Relaxed structures from a DFT study of the gas-phase ligand exchange Ti(N(CH3)2)4 + Al(CH3)3 → Ti(N(CH3)2)3(CH3) + Al(N(CH3)2)(CH3)2

They can include metastable forms and fragments. Learned potentials proposed many of the starting structures.

A free molecule (7 C, 21 H, 3 N and 1 Ti atoms, singlet), relaxed in ωB97X-D3(BJ):
32
pbc="F F F"
Ti -0.055 0.294 -0.113
C -0.421 2.233 -0.855
H 0.516 2.811 -0.946
H -1.097 2.796 -0.187
H -0.891 2.198 -1.854
C -0.325 1.17 2.546
H -0.602 0.549 3.421
H -1.259 1.438 2.022
H 0.121 2.11 2.924
N 0.574 0.466 1.652
C 1.82 0.071 2.267
H 1.65 -0.608 3.125
H 2.387 0.945 2.644
H 2.452 -0.46 1.54
C -2.467 -1.264 0.881
H -2.625 -2.343 0.69
H -3.466 -0.793 0.97
H -1.953 -1.167 1.849
N -1.68 -0.653 -0.165
C -2.283 -0.741 -1.482
H -3.263 -0.227 -1.521
H -1.634 -0.265 -2.237
H -2.437 -1.793 -1.792
C 2.487 0.222 -1.314
H 2.681 0.576 -2.344
H 3.348 -0.399 -0.999
H 2.464 1.112 -0.661
N 1.236 -0.508 -1.221
C 1.19 -1.696 -2.042
H 0.222 -2.204 -1.921
H 1.325 -1.458 -3.115
H 1.985 -2.414 -1.76

The products' complex (1 Al, 11 C, 33 H, 4 N and 1 Ti atoms, singlet), relaxed in ωB97X-D3(BJ):
50
pbc="F F F"
Ti 0.738 0.122 0.241
C 2.086 0.193 2.941
H 3.194 0.231 2.977
H 1.713 1.223 2.904
H 1.748 -0.262 3.893
N 1.62 -0.569 1.799
C 2.122 -1.928 1.866
H 1.778 -2.53 1.014
H 3.23 -1.943 1.848
H 1.801 -2.441 2.794
C -1.087 1.864 -1.605
H -1.863 2.005 -2.382
H -0.323 2.65 -1.741
H -1.567 2.037 -0.633
N -0.494 0.524 -1.678
C 0.076 0.352 -3.016
H -0.689 0.517 -3.8
H 0.473 -0.662 -3.147
H 0.896 1.07 -3.201
C 2.11 2.511 -0.014
H 2.647 1.744 -0.594
H 2.818 2.913 0.735
H 1.846 3.33 -0.711
N 0.935 1.944 0.621
C 0.212 2.89 1.434
H 0.872 3.356 2.191
H -0.61 2.398 1.973
H -0.219 3.708 0.824
C -1.003 -2.26 1.173
H -0.384 -2.903 0.534
H -0.573 -2.248 2.187
H -2.009 -2.715 1.226
N -1.079 -0.906 0.62
C -1.838 -0.058 1.545
H -2.838 -0.483 1.742
H -1.997 0.942 1.119
H -1.31 0.047 2.511
Al -1.736 -0.854 -1.209
C 2.154 -0.774 -1.034
H 3.103 -0.99 -0.519
H 1.718 -1.733 -1.369
H 2.369 -0.18 -1.934
C -1.29 -2.557 -2.097
H -1.902 -3.386 -1.698
H -0.234 -2.863 -2.003
H -1.509 -2.504 -3.179
C -3.623 -0.284 -1.267
H -3.962 -0.16 -2.311
H -4.282 -1.049 -0.818
H -3.837 0.668 -0.75

The reactants' complex (1 Al, 11 C, 33 H, 4 N and 1 Ti atoms, singlet), relaxed in ωB97X-D3(BJ):
50
pbc="F F F"
Ti -0.116 0.27 0.835
C -2.664 -1.171 1.48
H -3.004 -1.373 2.513
H -3.097 -0.214 1.162
H -3.065 -1.967 0.826
N -1.217 -1.124 1.416
C -0.603 -2.37 1.839
H 0.494 -2.286 1.862
H -0.932 -2.646 2.859
H -0.866 -3.201 1.16
C 1.88 -1.493 -0.356
H 2.654 -1.716 -1.107
H 1.202 -2.356 -0.321
H 2.377 -1.381 0.626
N 1.134 -0.275 -0.726
C 2.096 0.79 -1.061
H 2.611 0.563 -2.011
H 2.868 0.895 -0.28
H 1.576 1.749 -1.185
C 1.912 1.835 2.146
H 2.968 1.517 2.228
H 1.729 2.592 2.933
H 1.786 2.336 1.175
N 0.999 0.713 2.282
C 1.064 0.111 3.599
H 0.327 -0.695 3.694
H 0.849 0.859 4.385
H 2.069 -0.306 3.804
C -1.153 3.084 1.079
H -0.388 3.141 1.864
H -0.964 3.89 0.345
H -2.134 3.286 1.549
N -1.144 1.783 0.442
C -2.205 1.638 -0.543
H -3.201 1.738 -0.069
H -2.123 2.401 -1.335
H -2.154 0.657 -1.037
Al 0.121 -0.708 -2.42
C 1.408 -1.747 -3.523
H 2.395 -1.267 -3.657
H 1.59 -2.773 -3.157
H 0.983 -1.852 -4.539
C -0.306 1.062 -3.231
H -0.285 1.921 -2.54
H -1.305 1.063 -3.704
H 0.42 1.288 -4.033
C -1.411 -1.859 -1.87
H -1.105 -2.684 -1.202
H -2.283 -1.375 -1.401
H -1.788 -2.341 -2.791
